Relaxed structures from a DFT study of the aqueous cleavage of the Si-O bond of Si(OH)2-O in the ring Si(OH)2O(Si(OH)2O)3 (a cluster model of SiO2) by F⁻; 3 further explicit waters

They can include metastable forms and fragments. Learned potentials proposed many of the starting structures.

The reactants' complex (1 F, 14 H, 15 O and 4 Si atoms, charge -1, singlet), relaxed in B3LYP-D4 in a continuum of water:
34
pbc="F F F"
O -2.563 -1.033 -2.167
Si -1.081 -1.585 -1.823
O -0.818 -2.819 -2.856
O -1.002 -2.098 -0.274
Si -0.933 -1.727 1.311
O -2.084 -0.644 1.688
O -1.199 -3.055 2.22
O 0.548 -1.141 1.654
Si 1.607 0.084 1.42
O 1.461 1.159 2.636
O 3.126 -0.478 1.408
O 1.249 0.798 0.001
Si 0.851 0.899 -1.564
O 2.276 1 -2.371
O -0.043 2.22 -1.839
O 0.075 -0.454 -2.029
F -3.472 0.262 -0.19
O -1.177 1.83 2.521
O 4.378 -0.233 -0.959
O -2.042 2.476 -0.136
H -3.001 -0.502 -1.428
H 0.079 -3.176 -2.94
H -2.691 -0.299 0.944
H -0.521 -3.747 2.254
H 0.54 1.503 2.75
H 3.635 -0.404 0.553
H 2.29 0.96 -3.339
H -0.825 2.358 -1.22
H -1.648 2.214 3.276
H -1.583 0.943 2.374
H 5.146 0.357 -0.91
H 3.732 0.236 -1.534
H -1.688 2.423 0.776
H -2.621 1.671 -0.206

The products' complex (1 F, 14 H, 15 O and 4 Si atoms, charge -1, singlet), relaxed in B3LYP-D4 in a continuum of water:
34
pbc="F F F"
O -1.275 -0.662 2.139
Si -1.017 -1.779 0.974
O -1.522 -3.245 1.478
O 0.573 -1.802 0.603
Si 2.026 -1.095 0.868
O 3.034 -1.441 -0.36
O 2.707 -1.67 2.23
O 1.794 0.514 0.993
Si 0.833 1.79 0.647
O -0.703 1.548 0.931
O 1.193 2.208 -0.901
O -2.135 1.063 -1.141
Si -2.048 -0.477 -1.673
O -0.884 -0.726 -2.779
O -3.414 -0.88 -2.475
O -1.856 -1.459 -0.376
F 1.425 2.974 1.586
O -0.798 3.07 -2.461
O 0.792 -0.976 4.083
O 1.731 -0.054 -2.364
H -1.089 0.278 1.79
H -1.125 -3.632 2.272
H 2.741 -1.038 -1.213
H 2.145 -1.499 3.027
H -1.609 1.289 -0.291
H 0.48 2.631 -1.458
H 0.004 -0.815 3.518
H -4.261 -0.788 -2.014
H -1.43 2.401 -2.105
H -1.188 3.93 -2.243
H 1.004 -0.109 4.462
H 2.168 0.11 -3.214
H 1.642 0.832 -1.934
H 0.061 -0.49 -2.6

An intermediate (1 F, 14 H, 15 O and 4 Si atoms, charge -1, singlet), relaxed in B3LYP-D4 in a continuum of water:
34
pbc="F F F"
O -2.143 2.725 0.103
Si -1.534 1.744 -1.038
O -2.254 2.075 -2.469
O -1.759 0.184 -0.63
Si -1.285 -1.127 0.227
O -0.742 -2.222 -0.868
O -2.623 -1.799 0.91
O -0.199 -0.774 1.346
Si 1.414 -0.146 1.489
O 0.826 1.042 2.536
O 1.959 -1.671 1.972
O 1.563 0.188 -0.14
Si 1.516 1.27 -1.33
O 1.769 0.568 -2.774
O 2.696 2.402 -1.229
O 0.053 2.015 -1.286
F 3.026 0.477 1.777
O 1.286 -3.62 0.176
O -0.091 -1.275 -3.361
O -1.711 1.939 2.606
H -2.008 2.452 1.056
H -3.222 2.062 -2.515
H -0.005 -2.813 -0.543
H -3.081 -1.294 1.599
H -0.788 1.569 2.606
H 2.905 -1.682 2.181
H 1.1 -0.118 -3.047
H 2.801 2.882 -0.395
H 0.991 -4.413 0.648
H 1.563 -2.983 0.883
H -0.366 -1.639 -2.484
H -0.886 -0.844 -3.712
H -2.284 1.191 2.83
H 1.511 1.635 2.877

A reactant or product on its own (8 H, 12 O and 4 Si atoms, singlet), relaxed in B3LYP-D4 in a continuum of water:
24
pbc="F F F"
O -1.624 3.19 -0.318
Si -1.2 1.639 -0.131
O -2.558 0.746 0.064
O -0.313 1.378 1.206
Si 0.744 0.37 1.949
O 0.744 0.595 3.554
O 2.27 0.676 1.484
O 0.301 -1.152 1.548
Si -0.327 -2.067 0.347
O 0.066 -3.63 0.513
O -1.952 -2.04 0.38
O 0.244 -1.449 -1.058
Si 0.665 -0.096 -1.854
O 2.193 0.225 -1.349
O 0.527 -0.235 -3.463
O -0.345 1.11 -1.422
H -0.971 3.853 -0.59
H -3.277 0.826 -0.582
H -0.074 0.477 4.06
H 2.463 0.553 0.531
H 0.997 -3.896 0.552
H -2.369 -1.156 0.315
H 2.697 0.932 -1.783
H 1.099 -0.848 -3.95

A reactant or product on its own (1 F, 9 H, 12 O and 4 Si atoms, singlet), relaxed in B3LYP-D4 in a continuum of water:
26
pbc="F F F"
O -0.342 2.524 -2.938
Si 0.176 1.667 -1.657
O 0.557 2.695 -0.457
O 1.442 0.751 -2.167
O -0.901 0.557 -1.154
Si -1.982 0.033 -0.058
O -3.272 1.014 -0.119
O -2.426 -1.495 -0.384
O -1.255 0.111 1.41
Si 0.189 -0.102 2.12
O 0.975 1.321 1.906
O 0.067 -0.542 3.676
O 0.979 -1.313 1.383
Si 1.393 -2.246 0.137
O 0.004 -2.885 -0.439
O 2.301 -1.515 -0.971
F 2.311 -3.428 0.708
H -0.986 3.238 -2.811
H 0.755 2.313 0.429
H 2.212 1.187 -2.564
H -4.04 0.851 0.449
H -1.692 -2.148 -0.395
H 1.865 1.444 2.273
H -0.335 0.059 4.322
H 0.022 -3.392 -1.267
H 1.984 -0.699 -1.434
